Relaxed crystal structures

BaAgN (P42/mmc), relaxed in r2SCAN+rVV10:
{"group": "P4_2/mmc", "cell": {"a": 4.134, "c": 7.675}, "sites": [["Ba", "2e", 0, 0, 0.25], ["Ag", "2b", 0.5, 0.5, 0], ["N", "2c", 0, 0.5, 0]]}

LiBaN (P42/mmc), relaxed in r2SCAN+rVV10:
{"group": "P4_2/mmc", "cell": {"a": 3.994, "c": 7.653}, "sites": [["Ba", "2e", 0, 0, 0.25], ["Li", "2b", 0.5, 0.5, 0], ["N", "2c", 0, 0.5, 0]]}

LiBaN (Pnma), relaxed in r2SCAN+rVV10:
{"group": "Pnma", "cell": {"a": 10.135, "b": 3.771, "c": 5.718}, "sites": [["Li", "4c", 0.0368, 0.25, 0.072], ["Ba", "4c", 0.1576, 0.25, 0.5286], ["N", "4c", 0.4134, 0.25, 0.7128]]}

CeNI (P4/nmm), relaxed in r2SCAN+rVV10:
{"group": "P4/nmm", "origin": 2, "cell": {"a": 3.997, "c": 9.188}, "sites": [["Ce", "2c", 0.25, 0.25, 0.1205], ["N", "2a", 0.75, 0.25, 0], ["I", "2c", 0.25, 0.25, 0.6694]]}

LiRaN (Pnma), relaxed in r2SCAN+rVV10:
{"group": "Pnma", "cell": {"a": 10.51, "b": 3.835, "c": 5.825}, "sites": [["Li", "4c", 0.0343, 0.25, 0.0703], ["Ra", "4c", 0.1578, 0.25, 0.5289], ["N", "4c", 0.4174, 0.25, 0.7099]]}

LiBaN (P4/nmm), relaxed in r2SCAN+rVV10:
{"group": "P4/nmm", "origin": 2, "cell": {"a": 5.562, "c": 3.837}, "sites": [["Li", "2c", 0.25, 0.25, 0.3817], ["Ba", "2a", 0.75, 0.25, 0], ["N", "2c", 0.25, 0.25, 0.8611]]}

LiBaN (P213), relaxed in r2SCAN+rVV10:
{"group": "P2_13", "cell": {"a": 5.858}, "sites": [["N", "4a", 0.0742, 0.0742, 0.0742], ["Ba", "4a", 0.3283, 0.3283, 0.3283], ["Li", "4a", 0.6477, 0.6477, 0.6477]]}

NaBaN (P213), relaxed in r2SCAN:
{"group": "P2_13", "cell": {"a": 6.392}, "sites": [["N", "4a", 0.0314, 0.0314, 0.0314], ["Ba", "4a", 0.282, 0.282, 0.282], ["Na", "4a", 0.6948, 0.6948, 0.6948]]}

LiRaN (P213), relaxed in r2SCAN+rVV10:
{"group": "P2_13", "cell": {"a": 6.014}, "sites": [["N", "4a", 0.076, 0.076, 0.076], ["Ra", "4a", 0.3292, 0.3292, 0.3292], ["Li", "4a", 0.6472, 0.6472, 0.6472]]}

LiBaN (Pca21), relaxed in r2SCAN+rVV10:
{"group": "Pca2_1", "cell": {"a": 11.462, "b": 3.767, "c": 10.092}, "sites": [["Li", "4a", 0.1607, 0.0277, 0.0368], ["Li", "4a", 0.0893, 0.529, 0.9617], ["N", "4a", 0.2312, 0.5346, 0.0863], ["N", "4a", 0.0189, 0.0306, 0.9126], ["Ba", "4a", 0.3896, 0.0266, 0.1565], ["Ba", "4a", 0.8603, 0.5157, 0.8417]]}
